Relaxed structures from a DFT study of interstitial Li at the I2 stacking fault on (0001) in ZnO (P63mc)

They can include metastable forms and reference structures, such as a clean host or a free molecule. Learned potentials proposed many of the starting structures, and made any amorphous part.

A guest at one site (LiO120Zn120, charge +1), relaxed in r2SCAN:
241
Lattice="9.7068 -5.6042 0 0 11.2085 0 -1.6178 -0.934 26.0828" pbc="T T T"
Zn 0.002 0.001 -0.002
O 4.856 -2.8 1.975
O 8.097 -2.806 1.972
O 0.003 0.001 1.98
O 3.234 0.001 1.979
O 6.471 -0.002 1.974
O 1.618 2.8 1.979
O 4.847 2.798 1.97
O 8.088 2.804 1.975
O 0.003 5.605 1.975
O 3.234 5.605 1.974
O 6.472 5.602 1.975
O 1.618 8.415 1.972
Zn 6.476 -3.735 2.584
Zn 1.619 -0.93 2.605
Zn 4.851 -0.932 2.595
Zn 8.091 -0.938 2.583
Zn 0.003 1.867 2.605
Zn 3.234 1.867 2.604
Zn 6.467 1.869 2.583
Zn 1.619 4.667 2.595
Zn 4.852 4.666 2.583
Zn 8.092 4.672 2.595
Zn 0.004 7.476 2.584
Zn 3.233 7.476 2.583
O 6.482 -3.734 4.569
O 1.619 -0.926 4.593
O 4.85 -0.931 4.583
O 8.093 -0.943 4.568
O 0.007 1.865 4.593
O 3.23 1.865 4.592
O 6.462 1.87 4.568
O 1.619 4.666 4.583
O 4.85 4.661 4.568
O 8.094 4.673 4.584
O 0.007 7.481 4.569
O 3.23 7.48 4.568
Zn 4.858 -2.81 5.169
Zn 8.096 -2.805 5.201
Zn 0.001 0 5.211
Zn 3.236 0 5.211
Zn 6.481 0.001 5.169
Zn 1.619 2.802 5.211
Zn 4.848 2.799 5.201
Zn 8.086 2.794 5.169
Zn -0.004 5.612 5.169
Zn 3.241 5.612 5.169
Zn 6.463 5.605 5.169
Zn 1.619 8.413 5.201
O 4.87 -2.823 7.154
O 8.111 -2.814 7.194
O -0.012 -0.007 7.213
O 3.248 -0.007 7.213
O 6.498 -0.004 7.154
O 1.618 2.816 7.213
O 4.833 2.79 7.194
O 8.073 2.782 7.154
O -0.009 5.629 7.154
O 3.245 5.629 7.154
O 6.445 5.6 7.154
O 1.618 8.431 7.194
Zn 4.896 -0.958 7.726
Zn 8.048 4.646 7.726
Zn 1.618 4.718 7.726
Zn 6.483 -3.75 7.785
Zn 1.618 -0.92 7.829
Zn 8.107 -0.937 7.785
Zn 0.013 1.861 7.829
Zn 3.224 1.861 7.829
Zn 6.46 1.855 7.785
Zn 4.836 4.667 7.785
Zn -0.005 7.489 7.785
Zn 3.242 7.489 7.785
O 4.99 -1.012 9.719
O 7.954 4.592 9.719
O 1.618 4.826 9.719
O 6.523 -3.775 9.771
O 8.149 -0.959 9.771
O 1.619 -0.829 9.844
O 0.092 1.815 9.844
O 3.145 1.815 9.844
O 6.421 1.829 9.771
O 4.795 4.645 9.771
O -0.007 7.536 9.771
O 3.244 7.536 9.771
Zn -0.216 -0.125 10.318
Zn 3.453 -0.125 10.318
Zn 1.618 3.051 10.319
Zn 4.914 -2.856 10.415
Zn 8.133 -2.828 10.407
Zn 6.549 -0.024 10.415
Zn 8.03 2.748 10.415
Zn 4.81 2.777 10.407
Zn 6.395 5.58 10.415
Zn -0.016 5.683 10.415
Zn 3.253 5.683 10.415
Zn 1.618 8.457 10.407
Li 1.619 0.932 11.026
O 0.071 0.041 12.323
O 3.165 0.041 12.323
O 1.618 2.721 12.324
O 4.85 -2.794 12.387
O 8.095 -2.805 12.382
O 6.463 -0.001 12.387
O 4.848 2.799 12.382
O 8.093 2.81 12.387
O 0.005 5.598 12.387
O 3.231 5.598 12.387
O 6.48 5.603 12.387
O 1.618 8.413 12.382
Zn 8.111 -4.675 13.012
Zn 6.48 -1.873 13.034
Zn 3.229 -1.847 13.012
Zn 4.832 0.93 13.012
Zn 8.089 0.934 13.036
Zn 0.015 3.72 13.012
Zn 3.221 3.72 13.012
Zn 6.463 3.731 13.034
Zn 1.618 6.548 13.034
Zn 4.854 6.538 13.036
Zn 0.007 9.361 13.012
Zn 1.618 0.935 13.276
O 8.101 -4.675 14.987
O 3.235 -1.855 14.987
O 6.477 -1.871 15.005
O 4.842 0.929 14.987
O 8.089 0.934 15.003
O 0.01 3.729 14.987
O 3.226 3.729 14.987
O 6.466 3.733 15.005
O 1.618 6.545 15.005
O 4.854 6.539 15.003
O 0.002 9.353 14.987
O 1.618 0.934 15.155
Zn 6.477 -3.742 15.642
Zn 4.859 -0.937 15.648
Zn 8.098 -0.935 15.643
Zn 6.466 1.862 15.643
Zn 1.618 4.677 15.648
Zn 4.845 4.669 15.643
Zn 8.084 4.667 15.648
Zn -0.003 7.48 15.642
Zn 3.239 7.48 15.643
Zn 1.618 -0.979 15.701
Zn -0.039 1.891 15.701
Zn 3.276 1.891 15.701
O 6.474 -3.739 17.611
O 4.856 -0.934 17.616
O 8.094 -0.934 17.611
O 6.469 1.865 17.611
O 1.618 4.673 17.616
O 4.85 4.67 17.611
O 8.088 4.67 17.615
O -0.001 7.477 17.611
O 3.238 7.477 17.611
O 1.618 -0.944 17.654
O -0.008 1.874 17.654
O 3.245 1.874 17.654
Zn 8.08 -4.677 18.276
Zn 3.247 -1.872 18.276
Zn 6.477 -1.87 18.255
Zn 1.618 0.935 18.27
Zn 4.863 0.927 18.277
Zn 8.089 0.935 18.255
Zn 0.002 3.749 18.276
Zn 3.235 3.748 18.277
Zn 6.467 3.734 18.255
Zn 1.618 6.544 18.255
Zn 4.854 6.539 18.255
Zn -0.01 9.336 18.276
O 8.086 -4.671 20.242
O 3.24 -1.869 20.242
O 6.473 -1.868 20.226
O 1.619 0.935 20.24
O 4.857 0.933 20.242
O 8.09 0.935 20.226
O 0.001 3.741 20.242
O 3.236 3.741 20.243
O 6.471 3.736 20.226
O 1.619 6.54 20.226
O 4.854 6.539 20.226
O -0.003 9.339 20.242
Zn 6.468 -3.734 20.871
Zn 1.619 -0.934 20.871
Zn 4.858 -0.936 20.876
Zn 8.086 -0.931 20.871
Zn 0 1.869 20.871
Zn 3.237 1.869 20.873
Zn 6.476 1.871 20.871
Zn 1.618 4.676 20.876
Zn 4.858 4.673 20.871
Zn 8.085 4.668 20.875
Zn 0.001 7.469 20.871
Zn 3.237 7.469 20.871
O 6.471 -3.735 22.844
O 1.618 -0.934 22.844
O 4.855 -0.935 22.848
O 8.089 -0.933 22.844
O 0 1.869 22.844
O 3.237 1.869 22.846
O 6.473 1.87 22.844
O 1.618 4.672 22.848
O 4.855 4.671 22.844
O 8.088 4.67 22.846
O 0.001 7.472 22.844
O 3.236 7.472 22.844
Zn 8.09 -4.67 23.474
Zn 3.235 -1.868 23.475
Zn 6.473 -1.868 23.478
Zn 1.617 0.934 23.474
Zn 4.855 0.935 23.474
Zn 8.09 0.935 23.476
Zn 0 3.736 23.475
Zn 3.237 3.737 23.474
Zn 6.472 3.737 23.478
Zn 1.618 6.54 23.478
Zn 4.854 6.539 23.476
Zn 0.001 9.341 23.474
O 8.092 -4.671 25.451
O 3.235 -1.867 25.452
O 6.473 -1.868 25.455
O 1.616 0.933 25.451
O 4.854 0.935 25.452
O 8.09 0.935 25.453
O 0 3.735 25.452
O 3.236 3.737 25.452
O 6.473 3.737 25.455
O 1.619 6.54 25.455
O 4.854 6.539 25.453
O 0.001 9.343 25.451
Zn 3.237 -3.734 26.076
Zn 6.475 -3.738 26.074
Zn 1.617 -0.933 26.08
Zn 4.853 -0.934 26.075
Zn 0.001 1.867 26.08
Zn 3.233 1.867 26.072
Zn 6.471 1.869 26.076
Zn -1.615 4.671 26.076
Zn 1.617 4.67 26.075
Zn 4.854 4.67 26.076
Zn 0 7.477 26.074

A guest at one site (LiO120Zn120, charge +1), relaxed in r2SCAN:
241
Lattice="9.7068 -5.6042 0 0 11.2085 0 -1.6178 -0.934 26.0828" pbc="T T T"
Li 1.618 0.932 1.192
O 8.056 -2.785 1.949
O 0.08 0.044 1.906
O 3.156 0.044 1.906
O 1.618 2.708 1.906
O 4.887 2.819 1.949
O 1.618 8.366 1.949
O 4.827 -2.788 1.95
O 6.444 0.013 1.95
O 8.116 2.817 1.95
O 0.001 5.571 1.95
O 3.235 5.571 1.95
O 6.499 5.617 1.95
Zn 6.442 -3.723 2.595
Zn 4.811 -0.911 2.57
Zn 8.061 -0.918 2.595
Zn 6.502 1.881 2.595
Zn 1.618 4.619 2.57
Zn 4.882 4.686 2.595
Zn 8.132 4.693 2.57
Zn -0.001 7.437 2.595
Zn 3.238 7.436 2.595
Zn 1.618 -1.047 2.671
Zn -0.096 1.921 2.671
Zn 3.332 1.921 2.67
O 4.838 -0.927 4.539
O 1.618 4.649 4.539
O 8.106 4.677 4.539
O 6.467 -3.732 4.562
O 1.618 -0.946 4.6
O 8.082 -0.935 4.562
O -0.008 1.871 4.6
O 3.245 1.871 4.6
O 6.477 1.872 4.562
O 4.862 4.669 4.562
O 0.003 7.463 4.562
O 3.234 7.463 4.562
Zn 4.846 -2.797 5.201
Zn 8.067 -2.791 5.233
Zn -0.003 -0.004 5.236
Zn 3.24 -0.004 5.236
Zn 6.461 0.001 5.201
Zn 1.618 2.804 5.236
Zn 4.877 2.813 5.233
Zn 8.098 2.807 5.201
Zn 0.003 5.591 5.201
Zn 3.234 5.591 5.201
Zn 6.482 5.605 5.201
Zn 1.618 8.378 5.233
O 4.852 -2.802 7.169
O 8.086 -2.803 7.191
O 0.001 -0.003 7.193
O 3.236 -0.002 7.193
O 6.468 -0.002 7.169
O 1.618 2.799 7.193
O 4.857 2.801 7.191
O 8.091 2.802 7.169
O 0.002 5.599 7.169
O 3.235 5.599 7.169
O 6.475 5.602 7.169
O 1.618 8.4 7.191
Zn 6.465 -3.741 7.821
Zn 1.618 -0.94 7.833
Zn 4.858 -0.939 7.827
Zn 8.088 -0.93 7.821
Zn -0.003 1.867 7.833
Zn 3.239 1.867 7.833
Zn 6.478 1.864 7.821
Zn 1.618 4.672 7.827
Zn 4.856 4.674 7.821
Zn 8.085 4.665 7.827
Zn -0.004 7.465 7.821
Zn 3.241 7.465 7.821
O 6.469 -3.739 9.789
O 1.619 -0.938 9.798
O 4.855 -0.937 9.793
O 8.089 -0.935 9.789
O 0 1.866 9.798
O 3.237 1.866 9.799
O 6.474 1.865 9.789
O 1.618 4.669 9.793
O 4.855 4.67 9.789
O 8.088 4.667 9.793
O -0.001 7.468 9.789
O 3.238 7.468 9.789
Zn 4.853 -2.806 10.433
Zn 8.086 -2.803 10.43
Zn 0 -0.003 10.433
Zn 3.237 -0.003 10.434
Zn 6.472 -0.002 10.432
Zn 1.618 2.8 10.434
Zn 4.858 2.801 10.43
Zn 8.091 2.799 10.432
Zn -0.001 5.601 10.433
Zn 3.237 5.601 10.432
Zn 6.472 5.603 10.432
Zn 1.618 8.4 10.43
O 4.853 -2.805 12.408
O 8.087 -2.804 12.406
O 0 -0.003 12.409
O 3.236 -0.003 12.41
O 6.471 -0.002 12.408
O 1.618 2.799 12.41
O 4.856 2.8 12.407
O 8.09 2.799 12.408
O 0 5.6 12.408
O 3.236 5.601 12.408
O 6.472 5.602 12.408
O 1.618 8.401 12.406
Zn 8.09 -4.672 13.042
Zn 3.234 -1.871 13.042
Zn 6.47 -1.871 13.042
Zn 1.618 0.931 13.043
Zn 4.854 0.932 13.042
Zn 8.089 0.931 13.042
Zn -0.001 3.732 13.042
Zn 3.237 3.732 13.042
Zn 6.473 3.734 13.042
Zn 1.618 6.534 13.042
Zn 4.854 6.535 13.042
Zn 0.001 9.337 13.042
O 8.091 -4.674 15.022
O 3.234 -1.871 15.023
O 6.471 -1.871 15.023
O 1.616 0.93 15.023
O 4.854 0.931 15.023
O 8.089 0.931 15.023
O 0 3.731 15.023
O 3.236 3.733 15.023
O 6.473 3.734 15.023
O 1.618 6.535 15.023
O 4.854 6.535 15.023
O 0.001 9.339 15.022
Zn 6.474 -3.74 15.646
Zn 4.853 -0.937 15.647
Zn 8.09 -0.938 15.647
Zn 3.234 1.864 15.647
Zn 6.471 1.866 15.647
Zn 1.617 4.666 15.647
Zn 4.855 4.666 15.647
Zn 0 7.471 15.646
Zn 3.236 7.47 15.647
Zn 1.617 -0.937 15.652
Zn 0 1.864 15.652
Zn 8.091 4.668 15.652
O 6.476 -3.742 17.626
O 1.616 -0.936 17.633
O 4.853 -0.939 17.627
O 8.091 -0.937 17.628
O 0 1.863 17.633
O 3.231 1.862 17.626
O 6.47 1.866 17.628
O 1.616 4.667 17.627
O 4.854 4.665 17.628
O 8.091 4.668 17.632
O 0 7.475 17.626
O 3.237 7.47 17.628
Zn 3.234 -1.87 18.249
Zn 6.472 -1.874 18.24
Zn 4.851 0.931 18.24
Zn 8.091 0.933 18.24
Zn 0 3.731 18.249
Zn 3.235 3.73 18.24
Zn 6.473 3.734 18.249
Zn 1.616 6.537 18.24
Zn 4.856 6.535 18.24
Zn 8.091 -4.674 18.256
Zn 1.616 0.93 18.256
Zn 0 9.339 18.256
O 8.093 -4.675 20.243
O 3.233 -1.869 20.235
O 6.473 -1.876 20.223
O 1.614 0.929 20.243
O 4.848 0.932 20.223
O 8.093 0.935 20.223
O 0 3.73 20.235
O 3.234 3.728 20.223
O 6.475 3.735 20.235
O 1.614 6.539 20.223
O 4.859 6.537 20.223
O 0 9.342 20.243
Zn 6.473 -3.74 20.849
Zn 4.859 -0.936 20.83
Zn 8.086 -0.933 20.83
Zn 3.234 1.864 20.849
Zn 6.47 1.86 20.83
Zn 1.622 4.671 20.83
Zn 4.848 4.668 20.83
Zn 0 7.471 20.849
Zn 3.238 7.464 20.83
Zn 1.619 -0.937 20.859
Zn 0 1.866 20.859
Zn 8.089 4.667 20.859
O 6.48 -3.744 22.839
O 4.869 -0.937 22.815
O 8.082 -0.923 22.815
O 3.227 1.86 22.839
O 6.464 1.852 22.815
O 1.626 4.681 22.815
O 4.839 4.667 22.815
O 0 7.48 22.839
O 3.244 7.456 22.815
O 1.625 -0.941 22.857
O 0 1.873 22.857
O 8.083 4.664 22.857
Zn 3.265 -1.888 23.4
Zn 6.48 -1.871 23.44
Zn 4.849 0.924 23.44
Zn 8.086 0.939 23.44
Zn 3.228 3.733 23.44
Zn 6.442 3.716 23.4
Zn 0 3.767 23.4
Zn 1.622 6.543 23.44
Zn 4.858 6.529 23.44
Zn 8.091 -4.674 23.459
Zn 1.617 0.931 23.459
Zn 0 9.339 23.459
O 3.313 -1.915 25.394
O 6.498 -1.882 25.427
O 4.831 0.914 25.427
O 8.086 0.961 25.427
O 3.209 3.723 25.427
O 6.395 3.689 25.394
O 0.001 3.823 25.394
O 4.877 6.519 25.427
O 1.622 6.565 25.427
O 0.001 -1.824 25.472
O -1.577 0.909 25.472
O 1.578 0.909 25.472
Zn 1.74 -1.007 25.95
Zn 7.968 4.598 25.95
Zn 0.001 2.007 25.95
Zn 6.486 -3.746 26.054
Zn 4.894 -0.945 26.058
Zn 8.077 -0.898 26.058
Zn 6.445 1.836 26.058
Zn 3.222 1.858 26.054
Zn 1.631 4.706 26.058
Zn 4.814 4.66 26.058
Zn 3.263 7.44 26.058
Zn 0.001 7.486 26.054

A guest at one site (LiO120Zn120, charge +1), relaxed in r2SCAN:
241
Lattice="9.7068 -5.6042 0 0 11.2085 0 -1.6178 -0.934 26.0828" pbc="T T T"
Zn 8.09 -2.802 0
Zn 0.001 0 0.002
Zn 3.235 -0.001 -0.003
Zn 6.473 -0.002 -0.002
Zn 1.617 2.801 -0.003
Zn 8.091 2.802 -0.001
Zn -0.001 5.604 0.002
Zn 3.236 5.606 -0.002
Zn 6.472 5.605 -0.001
Zn 1.619 8.406 0
Zn 4.853 8.405 0.002
O 4.853 -2.803 1.978
O 8.09 -2.802 1.977
O 0 -0.001 1.977
O 3.236 -0.001 1.975
O 6.473 -0.002 1.975
O 1.617 2.802 1.975
O 4.854 2.802 1.974
O 8.089 2.802 1.976
O -0.001 5.603 1.978
O 3.236 5.606 1.975
O 6.472 5.604 1.976
O 1.619 8.406 1.977
Zn 6.472 -3.737 2.598
Zn 1.618 -0.934 2.6
Zn 4.854 -0.933 2.599
Zn 8.089 -0.935 2.604
Zn 0.001 1.867 2.6
Zn 3.236 1.868 2.596
Zn 6.471 1.867 2.598
Zn 1.619 4.67 2.599
Zn 4.853 4.67 2.598
Zn 8.089 4.67 2.603
Zn 0 7.472 2.598
Zn 3.236 7.472 2.604
O 6.472 -3.736 4.578
O 1.617 -0.932 4.581
O 4.855 -0.932 4.58
O 8.09 -0.935 4.587
O 0.002 1.866 4.581
O 3.236 1.868 4.577
O 6.471 1.866 4.579
O 1.621 4.67 4.58
O 4.852 4.67 4.579
O 8.089 4.67 4.586
O 0.001 7.472 4.578
O 3.236 7.473 4.587
Zn 4.857 -2.799 5.196
Zn 8.091 -2.806 5.197
Zn 0.001 0 5.204
Zn 3.237 0.001 5.196
Zn 6.472 0 5.203
Zn 1.62 2.802 5.196
Zn 4.853 2.802 5.195
Zn 8.089 2.798 5.196
Zn 0.005 5.605 5.196
Zn 3.237 5.604 5.204
Zn 6.468 5.605 5.196
Zn 1.615 8.409 5.197
O 4.862 -2.794 7.181
O 8.093 -2.812 7.182
O -0.002 -0.001 7.192
O 3.237 0.002 7.18
O 6.475 -0.001 7.192
O 1.621 2.801 7.18
O 4.852 2.801 7.179
O 8.087 2.792 7.181
O 0.012 5.607 7.181
O 3.237 5.608 7.192
O 6.461 5.607 7.181
O 1.611 8.414 7.182
Zn 6.472 -3.736 7.801
Zn 1.624 -0.929 7.8
Zn 4.849 -0.929 7.8
Zn 8.102 -0.941 7.775
Zn 0.008 1.87 7.8
Zn 3.237 1.868 7.798
Zn 6.465 1.87 7.8
Zn 1.62 4.664 7.8
Zn 4.853 4.664 7.8
Zn 8.077 4.663 7.774
Zn 0.001 7.472 7.802
Zn 3.237 7.487 7.775
O 6.473 -3.736 9.793
O 8.124 -0.953 9.76
O 1.626 -0.915 9.793
O 4.848 -0.915 9.793
O 0.021 1.865 9.793
O 3.237 1.869 9.782
O 6.453 1.865 9.793
O 1.632 4.656 9.793
O 4.842 4.656 9.793
O 8.057 4.652 9.76
O 0.001 7.473 9.793
O 3.237 7.511 9.76
Zn -0.034 -0.02 10.332
Zn 6.508 -0.02 10.332
Zn 3.237 5.646 10.333
Zn 4.858 -2.787 10.398
Zn 8.102 -2.811 10.398
Zn 3.237 0.017 10.425
Zn 1.634 2.794 10.425
Zn 4.84 2.794 10.425
Zn 8.079 2.793 10.398
Zn 0.016 5.6 10.398
Zn 6.458 5.6 10.398
Zn 1.616 8.422 10.398
O -0.134 -0.077 12.331
O 6.607 -0.077 12.331
O 3.237 5.76 12.331
O 8.142 -2.837 12.389
O 4.86 -2.739 12.389
O 3.237 0.106 12.449
O 1.711 2.75 12.449
O 4.764 2.75 12.449
O 8.039 2.767 12.389
O 0.058 5.578 12.389
O 6.416 5.578 12.389
O 1.614 8.47 12.389
Zn 1.402 0.809 12.931
Zn 5.072 0.81 12.931
Zn 3.237 3.987 12.931
Zn 8.015 -4.693 13.029
Zn 6.531 -1.921 13.029
Zn 3.237 -1.812 13.026
Zn 8.166 0.911 13.029
Zn 0.049 3.709 13.026
Zn 6.425 3.709 13.026
Zn 1.602 6.617 13.029
Zn 4.872 6.617 13.029
Zn -0.057 9.287 13.029
Li 3.236 1.868 13.631
O 1.691 0.976 14.932
O 4.783 0.976 14.933
O 3.237 3.654 14.933
O 8.099 -4.671 15.002
O 3.237 -1.856 15.001
O 6.47 -1.859 15.002
O 8.082 0.933 15.002
O 0.012 3.731 15.001
O 6.463 3.731 15.001
O 1.625 6.533 15.002
O 4.849 6.533 15.002
O 0.004 9.349 15.002
Zn 6.473 -3.735 15.648
Zn 1.623 -0.909 15.626
Zn 4.852 -0.909 15.626
Zn 8.102 -0.94 15.645
Zn 0.025 1.86 15.626
Zn 6.45 1.86 15.626
Zn 1.639 4.656 15.626
Zn 4.836 4.656 15.626
Zn 8.08 4.665 15.645
Zn 0.002 7.473 15.648
Zn 3.237 7.486 15.645
Zn 3.238 1.869 15.886
O 6.473 -3.736 17.611
O 1.619 -0.92 17.595
O 4.855 -0.92 17.595
O 8.095 -0.936 17.612
O 0.013 1.862 17.595
O 6.461 1.862 17.595
O 1.631 4.664 17.595
O 4.843 4.664 17.595
O 8.086 4.668 17.612
O 0.001 7.473 17.611
O 3.237 7.478 17.612
O 3.237 1.869 17.763
Zn 8.092 -4.669 18.249
Zn 3.237 -1.861 18.248
Zn 6.471 -1.866 18.249
Zn 8.088 0.935 18.249
Zn 0.007 3.733 18.248
Zn 6.467 3.733 18.249
Zn 1.619 6.537 18.249
Zn 4.855 6.537 18.249
Zn 0.003 9.342 18.249
Zn 1.582 0.913 18.318
Zn 4.892 0.913 18.318
Zn 3.237 3.78 18.318
O 8.092 -4.668 20.217
O 3.237 -1.866 20.217
O 6.47 -1.867 20.217
O 8.088 0.936 20.217
O 0.002 3.736 20.217
O 6.471 3.736 20.217
O 1.618 6.536 20.217
O 4.855 6.536 20.217
O 0.004 9.341 20.217
O 1.611 0.93 20.268
O 4.862 0.93 20.268
O 3.237 3.745 20.268
Zn 6.472 -3.736 20.861
Zn 1.619 -0.947 20.884
Zn 4.854 -0.947 20.884
Zn 8.089 -0.933 20.859
Zn -0.01 1.875 20.884
Zn 3.237 1.868 20.885
Zn 6.484 1.875 20.884
Zn 1.607 4.677 20.884
Zn 4.866 4.677 20.884
Zn 8.092 4.671 20.859
Zn 0.001 7.473 20.861
Zn 3.237 7.471 20.86
O 6.472 -3.736 22.831
O 1.618 -0.939 22.849
O 4.854 -0.939 22.849
O 8.09 -0.934 22.831
O -0.003 1.87 22.849
O 6.476 1.87 22.849
O 1.615 4.672 22.849
O 4.858 4.673 22.849
O 8.09 4.67 22.831
O 0 7.472 22.831
O 3.236 7.472 22.831
O 3.236 1.868 22.854
Zn 8.085 -4.673 23.477
Zn 3.236 -1.873 23.483
Zn 6.476 -1.871 23.477
Zn 1.616 0.933 23.479
Zn 4.856 0.933 23.48
Zn 8.094 0.931 23.478
Zn -0.003 3.738 23.483
Zn 3.236 3.739 23.48
Zn 6.476 3.738 23.483
Zn 1.619 6.543 23.477
Zn 4.854 6.543 23.478
Zn -0.004 9.338 23.477
O 8.088 -4.672 25.449
O 6.473 -1.869 25.449
O 1.618 6.54 25.449
O -0.002 9.339 25.449
O 3.236 -1.87 25.454
O 1.617 0.933 25.453
O 4.855 0.933 25.453
O 8.091 0.933 25.451
O -0.001 3.737 25.454
O 3.236 3.738 25.453
O 6.473 3.737 25.454
O 4.854 6.54 25.451
Zn 3.236 1.868 26.079
